Relaxed crystal structures

Ca3SbBO3 (P63/mmc), relaxed in r2SCANh:
{"group": "P6_3/mmc", "cell": {"a": 5.125, "c": 12.766}, "sites": [["Ca", "2b", 0, 0, 0.25], ["Ca", "4f", "1/3", "2/3", 0.6135], ["Sb", "2a", 0, 0, 0], ["B", "2c", "1/3", "2/3", 0.25], ["O", "6h", 0.4878, 0.9756, 0.25]]}

Ca24IrSb7(BO3)8 (P-3m1), relaxed in r2SCANh:
{"group": "P-3m1", "cell": {"a": 10.225, "c": 12.657}, "sites": [["Ir", "1a", 0, 0, 0], ["Sb", "3e", 0.5, 0, 0], ["Sb", "1b", 0, 0, 0.5], ["Sb", "3f", 0.5, 0, 0.5], ["Ca", "2c", 0, 0, 0.2408], ["Ca", "6i", 0.5014, 0.4986, 0.2488], ["Ca", "6i", 0.1659, 0.8341, 0.6151], ["Ca", "6i", 0.1632, 0.8368, 0.8915], ["Ca", "2d", "1/3", "2/3", 0.3866], ["Ca", "2d", "1/3", "2/3", 0.1131], ["B", "6i", 0.1666, 0.8334, 0.2476], ["B", "2d", "1/3", "2/3", 0.753], ["O", "6i", 0.2438, 0.7562, 0.2494], ["O", "6i", 0.7441, 0.2559, 0.2473], ["O", "12j", 0.2434, 0.2553, 0.2464]]}

Ca23HgSb8(BO3)8 (P3m1), relaxed in r2SCANh:
{"group": "P3m1", "cell": {"a": 10.247, "c": 12.88}, "sites": [["Hg", "1b", "1/3", "2/3", 0.0191], ["Sb", "1a", 0, 0, -0.0005], ["Sb", "1a", 0, 0, 0.5], ["Sb", "3d", 0.4968, 0.5032, -0.0001], ["Sb", "3d", 0.5022, 0.4978, 0.5037], ["Ca", "1a", 0, 0, 0.2532], ["Ca", "1a", 0, 0, 0.7473], ["Ca", "3d", 0.4862, 0.5138, 0.2506], ["Ca", "3d", 0.4984, 0.5016, 0.7479], ["Ca", "3d", 0.1659, 0.8341, 0.612], ["Ca", "3d", 0.1639, 0.8361, 0.8845], ["Ca", "3d", 0.8293, 0.1707, 0.3846], ["Ca", "3d", 0.8345, 0.1655, 0.1202], ["Ca", "1b", "1/3", "2/3", 0.398], ["Ca", "1c", "2/3", "1/3", 0.6145], ["Ca", "1c", "2/3", "1/3", 0.8815], ["B", "3d", 0.1657, 0.8343, 0.2599], ["B", "3d", 0.8335, 0.1665, 0.7506], ["B", "1b", "1/3", "2/3", 0.7503], ["B", "1c", "2/3", "1/3", 0.2473], ["O", "3d", 0.2412, 0.7588, 0.2749], ["O", "3d", 0.7439, 0.2561, 0.2472], ["O", "6e", 0.2428, 0.2542, 0.2514], ["O", "3d", 0.7562, 0.2438, 0.7533], ["O", "3d", 0.256, 0.744, 0.7507], ["O", "6e", 0.7562, 0.7441, 0.7496]]}

Ca23HgSb8(BO3)8 (P3), relaxed in r2SCANh:
{"group": "P3", "cell": {"a": 10.245, "c": 12.908}, "sites": [["Hg", "1b", "1/3", "2/3", 0.0158], ["Sb", "1a", 0, 0, 0.0001], ["Sb", "1a", 0, 0, 0.4992], ["Sb", "3d", 0.4952, 0.5019, -0.0009], ["Sb", "3d", 0.5003, 0.4961, 0.5042], ["Ca", "1a", 0, 0, 0.2532], ["Ca", "1a", 0, 0, 0.7471], ["Ca", "3d", 0.4872, 0.5229, 0.2495], ["Ca", "3d", 0.4979, 0.5017, 0.7479], ["Ca", "3d", 0.166, 0.8347, 0.6122], ["Ca", "3d", 0.1639, 0.8369, 0.8844], ["Ca", "3d", 0.8322, 0.1773, 0.3837], ["Ca", "3d", 0.838, 0.1718, 0.121], ["Ca", "1b", "1/3", "2/3", 0.4017], ["Ca", "1c", "2/3", "1/3", 0.615], ["Ca", "1c", "2/3", "1/3", 0.8809], ["B", "3d", 0.1577, 0.8267, 0.2609], ["B", "3d", 0.8332, 0.1662, 0.7506], ["B", "1b", "1/3", "2/3", 0.7503], ["B", "1c", "2/3", "1/3", 0.2468], ["O", "3d", 0.2397, 0.7579, 0.2776], ["O", "3d", 0.7809, 0.2994, 0.2467], ["O", "3d", 0.259, 0.2624, 0.2514], ["O", "3d", 0.7527, 0.7719, 0.2513], ["O", "3d", 0.7552, 0.2428, 0.7533], ["O", "3d", 0.2562, 0.7442, 0.7507], ["O", "3d", 0.7559, 0.7435, 0.7496], ["O", "3d", 0.255, 0.2432, 0.7496]]}

Ca23ZnSb8(BO3)8 (P3), relaxed in r2SCANh:
{"group": "P3", "cell": {"a": 10.23, "c": 12.91}, "sites": [["Zn", "1b", "1/3", "2/3", 0.0155], ["Sb", "1a", 0, 0, -0.0001], ["Sb", "1a", 0, 0, 0.4989], ["Sb", "3d", 0.4885, 0.5093, 0], ["Sb", "3d", 0.5008, 0.4956, 0.5047], ["Ca", "1a", 0, 0, 0.2532], ["Ca", "1a", 0, 0, 0.7468], ["Ca", "3d", 0.4869, 0.5235, 0.2497], ["Ca", "3d", 0.4975, 0.5021, 0.7485], ["Ca", "3d", 0.166, 0.8349, 0.6118], ["Ca", "3d", 0.1638, 0.8368, 0.8841], ["Ca", "3d", 0.8319, 0.1778, 0.3835], ["Ca", "3d", 0.8386, 0.1718, 0.1206], ["Ca", "1b", "1/3", "2/3", 0.4031], ["Ca", "1c", "2/3", "1/3", 0.6165], ["Ca", "1c", "2/3", "1/3", 0.883], ["B", "3d", 0.1574, 0.8265, 0.2613], ["B", "3d", 0.8332, 0.1663, 0.7512], ["B", "1b", "1/3", "2/3", 0.7489], ["B", "1c", "2/3", "1/3", 0.2454], ["O", "3d", 0.2394, 0.7578, 0.2791], ["O", "3d", 0.7819, 0.3006, 0.2452], ["O", "3d", 0.2594, 0.2624, 0.2513], ["O", "3d", 0.7529, 0.7721, 0.2513], ["O", "3d", 0.7552, 0.243, 0.7557], ["O", "3d", 0.2561, 0.7442, 0.7494], ["O", "3d", 0.7558, 0.7435, 0.7494], ["O", "3d", 0.2552, 0.2434, 0.7494]]}

Ca23GeSb8(BO3)8 (P3), relaxed in r2SCANh:
{"group": "P3", "cell": {"a": 10.234, "c": 12.935}, "sites": [["Ge", "1b", "1/3", "2/3", 0.066], ["Sb", "1a", 0, 0, 0], ["Sb", "1a", 0, 0, 0.499], ["Sb", "3d", 0.4904, 0.5073, -0.0013], ["Sb", "3d", 0.5008, 0.4955, 0.5047], ["Ca", "1a", 0, 0, 0.253], ["Ca", "1a", 0, 0, 0.7477], ["Ca", "3d", 0.4871, 0.523, 0.2508], ["Ca", "3d", 0.4978, 0.5018, 0.7477], ["Ca", "3d", 0.1658, 0.835, 0.6122], ["Ca", "3d", 0.1648, 0.8358, 0.8837], ["Ca", "3d", 0.8321, 0.1776, 0.3839], ["Ca", "3d", 0.8383, 0.1721, 0.1208], ["Ca", "1b", "1/3", "2/3", 0.4047], ["Ca", "1c", "2/3", "1/3", 0.6159], ["Ca", "1c", "2/3", "1/3", 0.8816], ["B", "3d", 0.1571, 0.8269, 0.2625], ["B", "3d", 0.8332, 0.1663, 0.7508], ["B", "1b", "1/3", "2/3", 0.7494], ["B", "1c", "2/3", "1/3", 0.2462], ["O", "3d", 0.239, 0.7585, 0.2819], ["O", "3d", 0.7818, 0.3005, 0.246], ["O", "3d", 0.2595, 0.2625, 0.2515], ["O", "3d", 0.7532, 0.7722, 0.2516], ["O", "3d", 0.7553, 0.243, 0.7541], ["O", "3d", 0.2561, 0.7443, 0.7493], ["O", "3d", 0.7559, 0.7435, 0.7495], ["O", "3d", 0.2552, 0.2434, 0.7495]]}

Ca17HgSb6(BO3)6 (P31m), relaxed in r2SCANh:
{"group": "P31m", "cell": {"a": 8.875, "c": 12.919}, "sites": [["Ca", "1a", 0, 0, 0], ["Ca", "2b", "1/3", "2/3", 0.0152], ["Ca", "2b", "1/3", "2/3", 0.2761], ["Ca", "3c", 0.3029, 0, 0.1476], ["Ca", "3c", 0.3326, 0, 0.6521], ["Ca", "3c", 0.6647, 0, 0.5163], ["Ca", "3c", 0.6656, 0, 0.7866], ["Hg", "1a", 0, 0, 0.3807], ["Sb", "3c", 0.3251, 0, 0.3994], ["Sb", "3c", 0.3382, 0, 0.8955], ["B", "1a", 0, 0, 0.6488], ["B", "2b", "1/3", "2/3", 0.648], ["B", "3c", 0.6645, 0, 0.1398], ["O", "3c", 0.8158, 0, 0.1225], ["O", "3c", 0.8454, 0, 0.6484], ["O", "6d", 0.1551, 0.6671, 0.1494], ["O", "6d", 0.1783, 0.6655, 0.6476]]}

Ca23PtSb8(BO3)8 (P-6m2), relaxed in r2SCANh:
{"group": "P-6m2", "cell": {"a": 10.302, "c": 12.571}, "sites": [["Pt", "1a", 0, 0, 0], ["Ca", "3j", 0.4994, 0.5006, 0], ["Ca", "1b", 0, 0, 0.5], ["Ca", "3k", 0.5007, 0.4993, 0.5], ["Sb", "2g", 0, 0, 0.2304], ["Sb", "6n", 0.5003, 0.4997, 0.2509], ["Ca", "6n", 0.8361, 0.1639, 0.1323], ["Ca", "2h", "1/3", "2/3", 0.1373], ["Ca", "6n", 0.1687, 0.8313, 0.3616], ["Ca", "2i", "2/3", "1/3", 0.3616], ["B", "3j", 0.1695, 0.8305, 0], ["B", "1e", "2/3", "1/3", 0], ["B", "3k", 0.8342, 0.1658, 0.5], ["B", "1d", "1/3", "2/3", 0.5], ["O", "3j", 0.2463, 0.7537, 0], ["O", "3j", 0.7436, 0.2564, 0], ["O", "6l", 0.2506, 0.2668, 0], ["O", "3k", 0.7573, 0.2427, 0.5], ["O", "3k", 0.2564, 0.7436, 0.5], ["O", "6m", 0.759, 0.7472, 0.5]]}

Ca23PtSb8(BO3)8 (P3), relaxed in r2SCANh:
{"group": "P3", "cell": {"a": 10.206, "c": 13.015}, "sites": [["Pt", "1b", "1/3", "2/3", 0.0072], ["Sb", "1a", 0, 0, -0.0001], ["Sb", "1a", 0, 0, 0.4986], ["Sb", "3d", 0.4849, 0.5129, 0.0009], ["Sb", "3d", 0.5013, 0.4945, 0.5053], ["Ca", "1a", 0, 0, 0.2544], ["Ca", "1a", 0, 0, 0.7472], ["Ca", "3d", 0.4844, 0.527, 0.2494], ["Ca", "3d", 0.4972, 0.5021, 0.7463], ["Ca", "3d", 0.1655, 0.8354, 0.6109], ["Ca", "3d", 0.167, 0.8338, 0.8809], ["Ca", "3d", 0.8313, 0.1798, 0.3837], ["Ca", "3d", 0.8388, 0.1733, 0.1237], ["Ca", "1b", "1/3", "2/3", 0.4085], ["Ca", "1c", "2/3", "1/3", 0.6165], ["Ca", "1c", "2/3", "1/3", 0.8809], ["B", "3d", 0.156, 0.8258, 0.2647], ["B", "3d", 0.8332, 0.1663, 0.751], ["B", "1b", "1/3", "2/3", 0.7465], ["B", "1c", "2/3", "1/3", 0.2458], ["O", "3d", 0.2377, 0.758, 0.2872], ["O", "3d", 0.7859, 0.3061, 0.2456], ["O", "3d", 0.2613, 0.2631, 0.252], ["O", "3d", 0.7532, 0.7732, 0.252], ["O", "3d", 0.7552, 0.2433, 0.7553], ["O", "3d", 0.256, 0.7446, 0.7452], ["O", "3d", 0.7558, 0.7437, 0.7491], ["O", "3d", 0.2553, 0.2438, 0.7492]]}

Ca23HgSb8(BO3)8 (P-6m2), relaxed in r2SCANh:
{"group": "P-6m2", "cell": {"a": 10.324, "c": 12.605}, "sites": [["Hg", "1a", 0, 0, 0], ["Ca", "3j", 0.4983, 0.5017, 0], ["Ca", "1b", 0, 0, 0.5], ["Ca", "3k", 0.501, 0.499, 0.5], ["Sb", "2g", 0, 0, 0.2356], ["Sb", "6n", 0.5003, 0.4997, 0.2513], ["Ca", "6n", 0.8346, 0.1654, 0.132], ["Ca", "2h", "1/3", "2/3", 0.1374], ["Ca", "6n", 0.1689, 0.8311, 0.3623], ["Ca", "2i", "2/3", "1/3", 0.362], ["B", "3j", 0.1706, 0.8294, 0], ["B", "1e", "2/3", "1/3", 0], ["B", "3k", 0.8341, 0.1659, 0.5], ["B", "1d", "1/3", "2/3", 0.5], ["O", "3j", 0.2472, 0.7528, 0], ["O", "3j", 0.7434, 0.2566, 0], ["O", "6l", 0.2534, 0.2707, 0], ["O", "3k", 0.7574, 0.2426, 0.5], ["O", "3k", 0.2566, 0.7434, 0.5], ["O", "6m", 0.7589, 0.7468, 0.5]]}

Ca23HgSb8(BO3)8 (P1), relaxed in r2SCANh:
{"group": "P1", "cell": {"a": 10.273, "b": 10.23, "c": 12.993, "alpha": 89.8, "beta": 90, "gamma": 119.9}, "sites": [["Sb", "1a", 0.3333, 0.6667, 0.03], ["Sb", "1a", -0.0728, 0.0175, 0.0068], ["Sb", "1a", -0.0757, 0.0145, 0.5055], ["Sb", "1a", 0.4141, 0.9864, 1.0073], ["Sb", "1a", -0.1039, 0.5061, 1.0024], ["Hg", "1a", 0.4426, 0.4753, 1.0054], ["Sb", "1a", 0.4244, 0.0165, 0.5107], ["Sb", "1a", 0.9168, 0.5124, 0.511], ["Sb", "1a", 0.4226, 0.5061, 0.5125], ["Ca", "1a", -0.0796, 0.0141, 0.2604], ["Ca", "1a", -0.07, 0.0149, 0.7542], ["Ca", "1a", 0.4, 0.9715, 0.2594], ["Ca", "1a", -0.0336, 0.527, 0.2491], ["Ca", "1a", 0.4084, 0.5419, 0.2605], ["Ca", "1a", 0.4118, 1.0036, 0.7503], ["Ca", "1a", -0.0766, 0.5159, 0.7522], ["Ca", "1a", 0.4183, 0.5133, 0.7528], ["Ca", "1a", 0.0884, 0.3454, 0.6189], ["Ca", "1a", 0.5937, 0.8462, 0.6163], ["Ca", "1a", 0.0849, 0.8464, 0.6182], ["Ca", "1a", 0.078, 0.3497, 0.8905], ["Ca", "1a", 0.6059, 0.8589, 0.8831], ["Ca", "1a", 0.0813, 0.8374, 0.8926], ["Ca", "1a", 0.744, 0.6621, 0.3895], ["Ca", "1a", 0.2687, 0.1801, 0.3896], ["Ca", "1a", 0.7563, 0.1953, 0.3897], ["Ca", "1a", 0.7548, 0.6799, 0.1303], ["Ca", "1a", 0.2535, 0.1612, 0.131], ["Ca", "1a", 0.7578, 0.1878, 0.1281], ["Ca", "1a", 0.252, 0.6777, 0.4143], ["Ca", "1a", 0.5863, 0.3425, 0.6204], ["Ca", "1a", 0.5927, 0.3296, 0.883], ["B", "1a", 0.0979, 0.3434, 0.2688], ["B", "1a", 0.5949, 0.8576, 0.2745], ["B", "1a", 0.0785, 0.8362, 0.2706], ["B", "1a", 0.7525, 0.6728, 0.7572], ["B", "1a", 0.253, 0.1781, 0.7602], ["B", "1a", 0.7579, 0.177, 0.7507], ["B", "1a", 0.2575, 0.6812, 0.7541], ["B", "1a", 0.5872, 0.345, 0.2521], ["O", "1a", 0.1646, 0.4917, 0.2934], ["O", "1a", 0.4471, 0.777, 0.2997], ["O", "1a", 0.1624, 0.7696, 0.2874], ["O", "1a", 0.6114, 0.4907, 0.2502], ["O", "1a", 0.442, 0.2245, 0.2519], ["O", "1a", 0.7068, 0.3195, 0.2555], ["O", "1a", 0.6612, 1.0112, 0.2597], ["O", "1a", -0.0748, 0.7481, 0.2592], ["O", "1a", 0.1858, 0.2777, 0.2544], ["O", "1a", 0.1459, 0.9904, 0.2615], ["O", "1a", -0.0555, 0.2611, 0.2561], ["O", "1a", 0.6775, 0.7864, 0.2612], ["O", "1a", 0.6797, 0.5183, 0.758], ["O", "1a", 0.4068, 0.2541, 0.7608], ["O", "1a", 0.6689, 0.2413, 0.7514], ["O", "1a", 0.1833, 0.5265, 0.7539], ["O", "1a", 0.4116, 0.7624, 0.7503], ["O", "1a", 0.1764, 0.7551, 0.7565], ["O", "1a", 0.1753, 0.0232, 0.7578], ["O", "1a", 0.9111, 0.265, 0.754], ["O", "1a", 0.6697, 0.7443, 0.7585], ["O", "1a", 0.6936, 0.0235, 0.7495], ["O", "1a", 0.9066, 0.7555, 0.7553], ["O", "1a", 0.1768, 0.2568, 0.7618]]}
